Relaxed structures: Pnma GeS(001) on Fm-3m ZrO2(110)

1 cell of GeS(001) on 2 of ZrO2(110), with [010] along [1-10]; the film is strained by −0.3% and −3.4% in the plane and +1.4% along its normal. The learned potential PET-MAD placed the film on the substrate, for up to three pairs of terminations. DFT then relaxed up to 6 Å on each side of the interface, with the rest of the substrate held and the rest of the film rigid, and the same atoms of each slab alone.

The interface (20 Ge, 44 O, 20 S and 22 Zr atoms), relaxed in r2SCAN+rVV10:
106
Lattice="3.5926 0 0 0 10.1614 0 0 0 56" pbc="T T F"
O 1.797 1.227 6.649
O 1.796 3.863 6.648
O 1.797 6.308 6.649
O 1.796 8.944 6.648
Zr 0.001 5.079 6.912
Zr 0.001 10.16 6.912
Zr 1.798 2.539 8.303
Zr 1.798 7.62 8.303
O 0.001 1.272 8.486
O 0.002 3.796 8.485
O 0.001 6.353 8.486
O 0.002 8.877 8.485
O 1.797 1.271 10.279
O 1.797 3.819 10.279
O 1.797 6.352 10.279
O 1.797 8.9 10.279
Zr 0 0 10.352
Zr 0 5.081 10.352
O 0 1.27 12.068
Zr 1.796 2.54 12.068
O 0 3.811 12.068
O 0 6.351 12.068
Zr 1.796 7.621 12.068
O 0 8.891 12.068
Zr 0 0 13.864
O 1.796 1.27 13.864
O 1.796 3.811 13.864
Zr 0 5.081 13.864
O 1.796 6.351 13.864
O 1.796 8.891 13.864
O 0 1.27 15.66
Zr 1.796 2.54 15.66
O 0 3.811 15.66
O 0 6.351 15.66
Zr 1.796 7.621 15.66
O 0 8.891 15.66
Zr 0 0 17.457
O 1.796 1.27 17.457
O 1.796 3.811 17.457
Zr 0 5.081 17.457
O 1.796 6.351 17.457
O 1.796 8.891 17.457
O 0 1.27 19.253
Zr 1.796 2.54 19.253
O 0 3.811 19.253
O 0 6.351 19.253
Zr 1.796 7.621 19.253
O 0 8.891 19.253
Zr 0 0.046 21
O 1.797 4.021 21.01
Zr 0 5.093 21.012
O 1.797 1.454 21.059
O 1.797 6.555 21.079
O 1.797 9.078 21.072
O 0.001 1.119 22.838
O 0.001 3.624 22.823
O 0.001 6.201 22.897
Zr 1.798 7.653 22.926
O 0.001 8.745 22.85
Zr 1.797 2.454 23.007
Zr 0.001 4.944 24.482
Zr 0.002 10.13 24.527
O 1.797 3.928 24.609
O 1.798 8.961 24.64
O 1.798 1.277 24.651
O 1.798 6.433 24.768
Ge 1.799 7.042 26.527
S 0.002 5.582 27.1
S 0.009 0.066 27.25
Ge 1.806 9.07 28.305
Ge 1.828 3.117 28.853
S 1.827 1.043 30.165
S 0.032 3.981 30.247
Ge 0.029 6.421 30.631
Ge 0.033 1.381 31.767
S 1.826 6.159 32.231
S 0.036 9.178 32.307
Ge 1.835 3.785 32.88
Ge 1.833 8.869 33.916
S 0.037 4.109 34.47
S 1.83 1.055 34.566
Ge 0.033 6.456 35.109
Ge 0.034 1.373 36.154
S 1.831 6.132 36.697
S 0.038 9.187 36.795
Ge 1.835 3.785 37.35
Ge 1.833 8.869 38.386
S 0.037 4.109 38.94
S 1.83 1.055 39.036
Ge 0.033 6.456 39.579
Ge 0.034 1.373 40.625
S 1.831 6.132 41.167
S 0.038 9.187 41.265
Ge 1.835 3.785 41.821
Ge 1.833 8.869 42.856
S 0.037 4.109 43.41
S 1.832 1.04 43.571
Ge 0.036 6.438 44.132
Ge 0.035 1.399 45.151
S 1.833 6.115 45.713
S 0.041 9.205 45.877
Ge 1.833 3.77 46.371
Ge 1.835 8.863 47.448
S 0.036 4.164 47.946
S 1.837 1.126 48.009
Ge 0.041 2.128 49.272

The strained slab of Pnma GeS(001) alone (20 Ge and 20 S atoms), relaxed in r2SCAN+rVV10:
40
Lattice="3.5926 0 0 0 10.1614 0 0 0 35.84" pbc="T T F"
Ge 0.054 7.224 6.642
S 0.054 9.306 7.877
S 1.85 6.284 7.951
Ge 1.851 3.829 8.448
Ge 1.851 8.915 9.466
S 0.054 4.16 10.019
S 1.85 1.107 10.088
Ge 0.054 6.559 10.687
Ge 0.053 1.43 11.682
S 1.85 6.195 12.264
S 0.053 9.253 12.384
Ge 1.851 3.847 12.935
Ge 1.849 8.93 13.971
S 0.053 4.17 14.525
S 1.846 1.116 14.622
Ge 0.05 6.518 15.165
Ge 0.051 1.434 16.21
S 1.848 6.193 16.752
S 0.054 9.248 16.851
Ge 1.851 3.847 17.406
Ge 1.849 8.93 18.442
S 0.053 4.17 18.996
S 1.846 1.116 19.092
Ge 0.05 6.518 19.635
Ge 0.051 1.434 20.68
S 1.848 6.193 21.223
S 0.054 9.248 21.321
Ge 1.851 3.847 21.876
Ge 1.849 8.93 22.912
S 0.053 4.17 23.466
S 1.848 1.101 23.627
Ge 0.052 6.499 24.187
Ge 0.051 1.46 25.207
S 1.85 6.176 25.769
S 0.057 9.266 25.932
Ge 1.85 3.831 26.426
Ge 1.851 8.924 27.504
S 0.052 4.226 28.001
S 1.853 1.187 28.065
Ge 0.057 2.19 29.328
